Relaxed structures: Pnma SrHfO3(001) on Fm-3m KBr(110)

2 cells of SrHfO3(001) on 3 of KBr(110), with [010] along [1-1-2]; the film is strained by −1.6% and −1.9% in the plane and +1.3% along its normal. The learned potential PET-MAD placed the film on the substrate, for up to three pairs of terminations. DFT then relaxed up to 6 Å on each side of the interface, with the rest of the substrate held and the rest of the film rigid, and the same atoms of each slab alone.

The interface (24 Br, 28 Hf, 24 K, 84 O and 28 Sr atoms), relaxed in r2SCAN+rVV10:
188
Lattice="4.6282 6.5452 0 -9.2563 6.5452 0 0 0 51.2" pbc="T T F"
Br -6.93 6.542 6.741
Br -2.302 6.542 6.741
Br 2.326 6.542 6.741
K -2.32 3.267 6.805
K 2.308 3.267 6.805
K -2.32 9.812 6.805
Br -4.631 3.275 9.012
Br -0.002 3.275 9.012
K -9.251 6.546 8.976
K -4.623 6.546 8.976
K 0.005 6.546 8.976
Br -4.631 9.82 9.012
K -2.314 3.273 11.338
K 2.314 3.273 11.338
Br -6.942 6.545 11.338
Br -2.314 6.545 11.338
Br 2.314 6.545 11.338
K -2.314 9.818 11.338
K 0 0 13.653
Br -4.628 3.273 13.653
Br 0 3.273 13.653
K -4.628 6.545 13.653
K 0 6.545 13.653
Br -4.628 9.818 13.653
K -2.314 3.273 15.966
K 2.314 3.273 15.966
Br -6.942 6.545 15.966
Br -2.314 6.545 15.966
Br 2.314 6.545 15.966
K -2.314 9.818 15.966
K 0 0 18.281
Br -4.628 3.273 18.281
Br 0 3.273 18.281
K -4.628 6.545 18.281
K 0 6.545 18.281
Br -4.628 9.818 18.281
Br 2.288 6.551 20.379
K -6.86 9.795 20.457
K -2.348 3.326 20.563
Br -6.991 6.473 20.644
Br -2.395 6.613 20.808
K -2.24 9.819 21.042
Br 0.116 3.191 22.457
K -0.331 0.254 22.706
K 0.32 6.224 22.789
K -4.966 6.822 23.099
Br -5.261 10.254 23.341
Br -3.967 2.845 23.38
O -5.821 4.938 24.964
O 1.175 5.037 25.044
O -3.414 8.002 25.047
O -1.155 1.351 25.053
O -6.344 7.692 25.437
Sr 0.919 2.642 25.574
O -1.638 4.34 25.652
Sr -1.385 9.164 25.903
Hf -2.466 2.469 25.97
Hf -4.812 8.986 25.992
Sr 3.26 5.704 26.053
Sr -3.718 5.756 26.061
Hf -7.078 5.861 26.105
Hf -0.227 5.74 26.182
O 0.652 7.605 26.206
O -3.804 10.825 26.249
O -6.401 9.914 27.23
O -3.849 3.634 27.296
O -1.769 6.645 27.314
O -8.441 7.02 27.267
O -1.595 2.125 27.734
O -6.064 5.518 27.726
O -4.223 8.211 27.724
O 0.437 5.001 27.835
O 3.057 5.93 28.515
O -1.67 9.281 28.459
Hf -0.32 0.972 28.897
Hf -4.951 4.204 28.929
Hf 2.009 4.214 28.925
Hf -2.638 7.526 28.929
Sr 0.934 7.459 28.927
Sr -3.732 10.728 28.92
Sr -1.633 4.278 28.966
Sr -6.246 7.623 28.981
O -3.713 5.809 29.332
O 0.887 2.56 29.367
O -3.858 3.065 30.23
O -8.466 6.354 30.215
O -1.17 6.882 30.229
O -5.795 10.102 30.212
O -1.52 1.439 30.568
O -6.148 4.712 30.568
O 1.149 5.202 30.573
O -3.479 8.475 30.573
O -1.412 4.189 31.424
O -6.04 7.461 31.424
Sr 3.24 5.808 31.838
Sr -1.388 9.081 31.838
Hf -2.645 2.605 31.854
Sr 0.727 2.676 31.871
Hf -7.273 5.878 31.854
Sr -3.901 5.948 31.871
Hf -0.331 5.878 31.854
Hf -4.959 9.151 31.854
O 0.754 7.564 32.282
O -3.874 10.836 32.282
O -3.767 3.771 33.143
O -1.809 6.553 33.137
O -8.395 7.044 33.143
O -6.438 9.825 33.137
O -1.455 2.133 33.484
O 0.507 4.919 33.489
O -6.083 5.406 33.484
O -4.121 8.191 33.489
O 3.068 5.927 34.343
O -1.56 9.199 34.343
Hf -0.331 0.969 34.773
Hf -4.959 4.242 34.773
Hf 1.983 4.242 34.773
Sr -1.586 4.311 34.755
Sr 0.926 7.445 34.789
Hf -2.645 7.514 34.773
Sr -6.215 7.583 34.755
Sr -3.702 10.718 34.789
O 0.899 2.554 35.202
O -3.729 5.827 35.202
O -3.833 3.079 36.059
O -8.461 6.351 36.059
O -1.166 6.838 36.054
O -5.795 10.11 36.054
O -1.52 1.439 36.405
O -6.148 4.712 36.405
O 1.149 5.202 36.41
O -3.479 8.475 36.41
O -1.412 4.189 37.261
O -6.04 7.461 37.261
Hf -2.645 2.605 37.691
Sr 0.727 2.676 37.708
Sr 3.24 5.808 37.675
Hf -7.273 5.878 37.691
Sr -3.901 5.948 37.708
Hf -0.331 5.878 37.691
Sr -1.388 9.081 37.675
Hf -4.959 9.151 37.691
O 0.754 7.564 38.119
O -3.874 10.836 38.119
O -3.767 3.771 38.98
O -1.809 6.553 38.974
O -8.395 7.044 38.98
O -6.438 9.825 38.974
O -1.455 2.133 39.321
O 0.507 4.919 39.325
O -6.083 5.406 39.321
O -4.121 8.191 39.325
O 3.076 5.924 40.212
O -1.552 9.196 40.212
Hf -0.351 0.992 40.636
Hf -4.979 4.265 40.636
Sr -1.58 4.305 40.615
Hf 1.955 4.254 40.635
Sr 0.942 7.435 40.577
Hf -2.673 7.527 40.635
Sr -6.208 7.578 40.615
Sr -3.686 10.708 40.577
O 0.957 2.513 41.05
O -3.671 5.785 41.05
O -3.723 3.042 41.777
O -8.351 6.315 41.777
O -1.1 6.746 41.773
O -5.729 10.019 41.773
O -1.455 1.531 42.265
O -6.084 4.804 42.265
O 1.083 5.114 42.268
O -3.545 8.387 42.268
Hf -2.862 2.696 43.502
O -1.342 4.141 43.526
Hf -7.49 5.969 43.502
Hf -0.485 6.054 43.499
O -5.97 7.413 43.526
Hf -5.113 9.327 43.499
Sr 0.713 2.691 43.561
Sr -3.915 5.963 43.561
Sr 3.042 5.952 43.704
Sr -1.586 9.224 43.704
O 1.014 7.384 43.998
O -3.614 10.656 43.998
O -4.165 3.744 44.461
O -1.906 6.937 44.459
O -8.793 7.016 44.461
O -6.534 10.209 44.459

The strained slab of Pnma SrHfO3(001) alone (28 Hf, 84 O and 28 Sr atoms), relaxed in r2SCAN+rVV10:
140
Lattice="4.6282 6.5452 0 -9.2563 6.5452 0 0 0 33.6" pbc="T T F"
O -1.141 1.483 7.113
O -5.769 4.756 7.112
O 1.228 4.834 7.114
O -3.401 8.106 7.113
O -1.687 4.382 7.572
O -6.316 7.655 7.571
Sr 0.919 2.539 7.851
Sr -3.708 5.811 7.851
Sr 3.248 5.801 8.009
Sr -1.381 9.074 8.008
Hf -2.439 2.527 8.078
Hf -0.189 5.71 8.079
Hf -7.067 5.8 8.078
O 0.684 7.615 8.057
Hf -4.818 8.982 8.079
O -3.943 10.886 8.059
O -3.836 3.683 9.313
O -1.745 6.641 9.312
O -8.464 6.955 9.313
O -6.373 9.914 9.312
O -1.564 2.18 9.792
O 0.43 5.002 9.794
O -6.191 5.454 9.791
O -4.199 8.272 9.793
O 2.996 5.979 10.512
O -1.634 9.253 10.511
Hf -0.323 0.953 10.944
Hf -4.951 4.226 10.944
Hf 2.001 4.238 10.945
Hf -2.628 7.51 10.945
Sr -1.619 4.333 10.996
Sr 0.91 7.455 10.963
Sr -6.247 7.606 10.996
Sr -3.719 10.728 10.961
O 0.887 2.562 11.365
O -3.741 5.833 11.366
O -1.175 6.862 12.248
O -5.803 10.134 12.248
O -3.859 3.074 12.252
O -8.487 6.347 12.252
O -1.527 1.442 12.595
O -6.155 4.715 12.595
O 1.142 5.205 12.601
O -3.486 8.477 12.601
O -1.419 4.191 13.451
O -6.047 7.464 13.451
Hf -2.651 2.608 13.881
Sr 0.72 2.679 13.899
Sr 3.233 5.811 13.866
Hf -7.279 5.881 13.881
Hf -0.338 5.881 13.881
Sr -3.908 5.951 13.899
Sr -1.395 9.083 13.866
Hf -4.966 9.154 13.881
O 0.747 7.566 14.31
O -3.881 10.839 14.31
O -3.774 3.774 15.171
O -1.816 6.556 15.164
O -8.402 7.046 15.171
O -6.444 9.828 15.164
O -1.462 2.136 15.511
O 0.5 4.921 15.516
O -6.09 5.409 15.511
O -4.128 8.194 15.516
O 3.062 5.929 16.371
O -1.567 9.202 16.371
Hf -0.338 0.972 16.801
Hf -4.966 4.244 16.801
Hf 1.977 4.244 16.801
Sr -1.593 4.314 16.783
Sr 0.919 7.448 16.816
Hf -2.651 7.517 16.801
Sr -6.221 7.586 16.783
Sr -3.709 10.72 16.816
O 0.892 2.557 17.229
O -3.736 5.83 17.229
O -3.84 3.081 18.087
O -8.468 6.354 18.087
O -1.173 6.84 18.082
O -5.801 10.113 18.082
O -1.527 1.442 18.432
O -6.155 4.715 18.432
O 1.142 5.205 18.437
O -3.486 8.477 18.437
O -1.419 4.191 19.288
O -6.047 7.464 19.288
Hf -2.651 2.608 19.718
Sr 0.72 2.679 19.735
Sr 3.233 5.811 19.703
Hf -7.279 5.881 19.718
Hf -0.338 5.881 19.718
Sr -3.908 5.951 19.735
Sr -1.395 9.083 19.703
Hf -4.966 9.154 19.718
O 0.747 7.566 20.146
O -3.881 10.839 20.146
O -3.774 3.774 21.008
O -1.816 6.556 21.001
O -8.402 7.046 21.008
O -6.444 9.828 21.001
O -1.462 2.136 21.348
O -6.09 5.409 21.348
O 0.5 4.921 21.353
O -4.128 8.194 21.353
O 3.069 5.926 22.239
O -1.559 9.199 22.239
Sr -1.587 4.308 22.643
Sr 0.935 7.438 22.605
Sr -6.215 7.58 22.643
Sr -3.693 10.71 22.605
Hf -0.358 0.995 22.664
Hf -4.986 4.267 22.664
Hf 1.948 4.257 22.663
Hf -2.68 7.529 22.663
O 0.95 2.515 23.077
O -3.678 5.788 23.077
O -3.73 3.045 23.805
O -8.358 6.318 23.805
O -1.107 6.749 23.8
O -5.735 10.021 23.8
O -1.462 1.534 24.293
O -6.09 4.806 24.293
O 1.077 5.117 24.296
O -3.551 8.39 24.296
Hf -2.869 2.699 25.529
Hf -7.497 5.971 25.529
Hf -0.492 6.057 25.526
Hf -5.12 9.33 25.526
Sr 0.706 2.693 25.589
O -1.348 4.144 25.553
Sr -3.922 5.966 25.589
O -5.977 7.416 25.553
Sr 3.035 5.954 25.732
Sr -1.593 9.227 25.732
O 1.007 7.386 26.025
O -3.621 10.659 26.025
O -4.172 3.746 26.488
O -1.913 6.939 26.487
O -8.8 7.019 26.488
O -6.541 10.212 26.487

The interface (24 Br, 28 Hf, 24 K, 84 O and 28 Sr atoms), relaxed in r2SCAN+rVV10:
188
Lattice="4.6282 6.5452 0 -9.2563 6.5452 0 0 0 51.2" pbc="T T F"
K -2.32 3.267 6.624
K 2.308 3.267 6.624
Br -6.93 6.542 6.561
Br -2.302 6.542 6.561
Br 2.326 6.542 6.561
K -2.32 9.812 6.624
Br -4.631 3.275 8.832
Br -0.002 3.275 8.832
K -9.251 6.546 8.796
K -4.623 6.546 8.796
K 0.005 6.546 8.796
Br -4.631 9.82 8.832
K -2.314 3.273 11.158
K 2.314 3.273 11.158
Br -6.942 6.545 11.158
Br -2.314 6.545 11.158
Br 2.314 6.545 11.158
K -2.314 9.818 11.158
K 0 0 13.472
Br -4.628 3.273 13.472
Br 0 3.273 13.472
K -4.628 6.545 13.472
K 0 6.545 13.472
Br -4.628 9.818 13.472
K -2.314 3.273 15.786
K 2.314 3.273 15.786
Br -6.942 6.545 15.786
Br -2.314 6.545 15.786
Br 2.314 6.545 15.786
K -2.314 9.818 15.786
K 0 0 18.1
Br -4.628 3.273 18.1
Br 0 3.273 18.1
K -4.628 6.545 18.1
K 0 6.545 18.1
Br -4.628 9.818 18.1
Br -6.957 6.47 20.182
Br -2.29 6.614 20.297
K -2.278 3.289 20.415
K -2.351 9.804 20.354
K -6.935 9.746 20.509
Br 2.301 6.527 20.581
K -4.662 6.19 22.581
K -8.967 6.356 22.795
K -0.25 6.788 23.029
Br -2.309 4.232 23.407
Br -6.557 8.53 23.412
Br -2.323 10.389 23.442
O -4.269 6.435 25.035
O -0.203 8.484 25.005
O -4.992 11.967 25.043
O 0.271 3 25.083
O 0.189 5.802 25.514
Sr 2.294 4.176 25.942
O -4.555 9.188 25.926
Sr -4.599 4.197 25.996
Hf -0.949 4.154 26.008
Hf -5.589 7.466 26.032
Sr -2.317 7.605 26.082
Hf -3.633 10.95 26.06
Sr 0.011 0.98 26.237
O -7.006 6.02 26.204
Hf 1.019 7.558 26.218
O -2.305 2.588 26.385
O -2.158 9.831 27.247
O 2.357 6.354 27.318
O -2.171 5.406 27.406
O -6.885 8.593 27.448
O 0.065 3.789 27.68
O -4.67 6.963 27.709
O -0.014 7.931 27.811
O -4.472 11.381 27.813
O -4.44 4.165 28.54
O 0.01 1.013 28.663
Sr -6.979 6.013 28.938
Sr -2.328 2.707 29.001
Hf 1.167 2.659 29.005
Sr 0.024 5.836 29.047
Hf -3.464 5.908 28.98
Hf 3.467 5.92 29.014
Sr -4.603 9.163 28.955
Hf -1.16 9.246 28.992
O 2.348 4.269 29.425
O -2.382 7.625 29.355
O -2.27 10.391 30.245
O 2.317 7.065 30.262
O -0.274 3.304 30.358
O -4.914 6.507 30.365
O -2.615 4.962 30.626
O -7.243 8.234 30.626
O 0.043 8.732 30.631
O -4.585 12.005 30.631
O -0.059 5.98 31.482
O -4.687 9.252 31.482
Sr -0.083 1.088 31.896
Sr 2.43 4.22 31.929
Hf -1.141 4.29 31.912
Sr -4.711 4.36 31.896
Sr -2.198 7.492 31.929
Hf -5.769 7.563 31.912
Hf 1.174 7.562 31.912
Hf -3.454 10.835 31.912
O -2.227 2.602 32.34
O -6.855 5.875 32.34
O 0.332 3.62 33.201
O 2.303 6.393 33.195
O -4.296 6.893 33.201
O -2.326 9.666 33.195
O -1.982 5.254 33.542
O -0.01 8.032 33.547
O -6.61 8.527 33.542
O -4.638 11.305 33.547
O 0.086 0.966 34.402
O -4.542 4.238 34.402
Sr -2.396 2.725 34.847
Hf 1.173 2.653 34.831
Hf -3.455 5.926 34.831
Sr 0.114 5.856 34.813
Hf 3.487 5.926 34.831
Sr -7.025 5.997 34.847
Sr -4.514 9.129 34.813
Hf -1.141 9.199 34.831
O 2.258 4.341 35.26
O -2.37 7.614 35.26
O -0.299 3.328 36.118
O -4.927 6.6 36.118
O 2.357 7.095 36.112
O -2.271 10.367 36.112
O -2.615 4.962 36.463
O -7.243 8.234 36.463
O 0.043 8.732 36.468
O -4.585 12.005 36.468
O -0.059 5.98 37.319
O -4.687 9.252 37.319
Sr -0.083 1.088 37.733
Hf -1.141 4.29 37.749
Sr -4.711 4.36 37.733
Hf -5.769 7.563 37.749
Hf 1.174 7.562 37.749
Hf -3.454 10.835 37.749
Sr 2.43 4.22 37.766
Sr -2.198 7.492 37.766
O -2.227 2.602 38.177
O -6.855 5.875 38.177
O 0.332 3.62 39.038
O 2.303 6.393 39.032
O -4.296 6.893 39.038
O -2.326 9.666 39.032
O -1.982 5.254 39.379
O -0.01 8.032 39.384
O -6.61 8.527 39.379
O -4.638 11.305 39.384
O -0.001 1.023 40.242
O -4.629 4.296 40.242
Sr -2.313 2.707 40.648
Sr -6.941 5.98 40.648
Hf 1.155 2.664 40.676
Hf -3.474 5.937 40.676
Sr 0.079 5.87 40.704
Hf 3.524 5.903 40.688
Sr -4.549 9.142 40.704
Hf -1.104 9.176 40.688
O 2.299 4.311 41.084
O -2.329 7.583 41.084
O 2.212 7.08 41.817
O -2.416 10.353 41.817
O -2.452 4.765 42.018
O -7.08 8.037 42.018
O -0.097 3.297 42.195
O -4.725 6.57 42.195
O -0.009 8.72 42.382
O -4.637 11.993 42.382
O -0.037 5.967 43.461
Hf 1.376 7.481 43.543
O -4.665 9.239 43.461
Hf -3.253 10.753 43.543
Sr 2.343 4.301 43.592
Hf -1.411 4.418 43.615
Sr -2.285 7.573 43.592
Hf -6.039 7.69 43.615
Sr -0.02 1.083 43.732
Sr -4.648 4.355 43.732
O -2.235 2.626 44.042
O -6.864 5.898 44.042
O -2.68 5.46 44.648
O 2.646 6.419 44.552
O -7.308 8.733 44.648
O -1.982 9.691 44.552

The strained slab of Pnma SrHfO3(001) alone (28 Hf, 84 O and 28 Sr atoms), relaxed in r2SCAN+rVV10:
140
Lattice="4.6282 6.5452 0 -9.2563 6.5452 0 0 0 33.6" pbc="T T F"
O 0.385 3.124 7.004
O -4.242 6.396 7.004
O -0.289 8.694 7.058
O -4.917 11.967 7.058
O -0.031 5.945 7.589
O -4.66 9.217 7.589
Sr 2.369 4.233 7.891
Sr -2.259 7.505 7.892
Sr 0.011 1 8.04
Hf -0.882 4.169 8.021
Sr -4.618 4.272 8.04
Hf -5.51 7.441 8.021
Hf 0.978 7.644 8.069
Hf -3.65 10.917 8.069
O -2.26 2.628 8.167
O -6.888 5.9 8.166
O 2.357 6.411 9.238
O -2.271 9.684 9.238
O -2.204 5.304 9.408
O -6.833 8.576 9.407
O 0.114 3.808 9.646
O -4.514 7.081 9.646
O 0.124 8.044 9.783
O -4.504 11.317 9.784
O 0.053 0.991 10.539
O -4.574 4.263 10.539
Sr -2.353 2.715 10.923
Hf 3.459 5.947 10.936
Sr -6.981 5.988 10.923
Hf -1.169 9.219 10.937
Hf 1.188 2.645 10.954
Hf -3.441 5.917 10.955
Sr 0.046 5.894 10.975
Sr -4.582 9.167 10.975
O 2.347 4.282 11.367
O -2.281 7.555 11.367
O 2.332 7.082 12.205
O -2.296 10.355 12.204
O -0.279 3.277 12.302
O -4.908 6.549 12.302
O -2.61 4.96 12.58
O -7.239 8.233 12.58
O 0.047 8.731 12.585
O -4.581 12.003 12.585
O -0.054 5.978 13.436
O -4.683 9.251 13.436
Sr -0.079 1.086 13.85
Sr 2.434 4.218 13.883
Hf -1.136 4.289 13.866
Sr -4.707 4.359 13.85
Sr -2.194 7.491 13.883
Hf -5.765 7.561 13.866
Hf 1.178 7.561 13.866
Hf -3.45 10.834 13.866
O -2.223 2.6 14.294
O -6.851 5.873 14.294
O 2.307 6.392 15.149
O -2.321 9.664 15.149
O 0.337 3.619 15.155
O -4.291 6.891 15.155
O -1.978 5.253 15.496
O -0.006 8.031 15.501
O -6.606 8.525 15.496
O -4.634 11.303 15.501
O 0.091 0.964 16.356
O -4.537 4.237 16.356
Sr -2.392 2.723 16.801
Hf 1.178 2.652 16.785
Hf -3.45 5.924 16.785
Sr 0.119 5.855 16.767
Hf 3.492 5.925 16.785
Sr -7.02 5.996 16.801
Sr -4.509 9.127 16.767
Hf -1.136 9.197 16.785
O 2.262 4.34 17.214
O -2.366 7.612 17.214
O -0.294 3.326 18.072
O -4.922 6.599 18.072
O 2.361 7.093 18.066
O -2.267 10.366 18.066
O -2.61 4.96 18.417
O -7.239 8.233 18.417
O 0.047 8.731 18.422
O -4.581 12.003 18.422
O -0.054 5.978 19.273
O -4.683 9.251 19.273
Sr -0.079 1.086 19.687
Sr 2.434 4.218 19.72
Hf -1.136 4.289 19.703
Sr -4.707 4.359 19.687
Sr -2.194 7.491 19.72
Hf -5.765 7.561 19.703
Hf 1.178 7.561 19.703
Hf -3.45 10.834 19.703
O -2.223 2.6 20.131
O -6.851 5.873 20.131
O 0.337 3.619 20.992
O 2.307 6.392 20.986
O -4.291 6.891 20.992
O -2.321 9.664 20.986
O -1.978 5.253 21.333
O -0.006 8.031 21.338
O -6.606 8.525 21.333
O -4.634 11.303 21.338
O 0.004 1.022 22.196
O -4.624 4.294 22.196
Sr -2.308 2.706 22.602
Hf 1.159 2.663 22.63
Hf -3.469 5.936 22.63
Hf 3.529 5.901 22.642
Sr -6.936 5.978 22.602
Hf -1.1 9.174 22.642
Sr 0.084 5.868 22.658
Sr -4.544 9.141 22.658
O 2.303 4.309 23.038
O -2.325 7.582 23.038
O 2.216 7.079 23.771
O -2.412 10.351 23.771
O -2.447 4.763 23.972
O -7.075 8.036 23.972
O -0.092 3.296 24.149
O -4.72 6.568 24.149
O -0.004 8.719 24.336
O -4.633 11.991 24.336
O -0.033 5.965 25.415
O -4.661 9.238 25.415
Sr 2.347 4.299 25.546
Hf 1.38 7.479 25.497
Sr -2.281 7.572 25.546
Hf -3.248 10.752 25.497
Hf -1.407 4.416 25.569
Hf -6.035 7.689 25.569
Sr -0.015 1.081 25.686
Sr -4.643 4.354 25.686
O -2.231 2.624 25.996
O -6.859 5.897 25.996
O 2.65 6.417 26.506
O -1.978 9.69 26.506
O -2.675 5.459 26.602
O -7.304 8.732 26.602
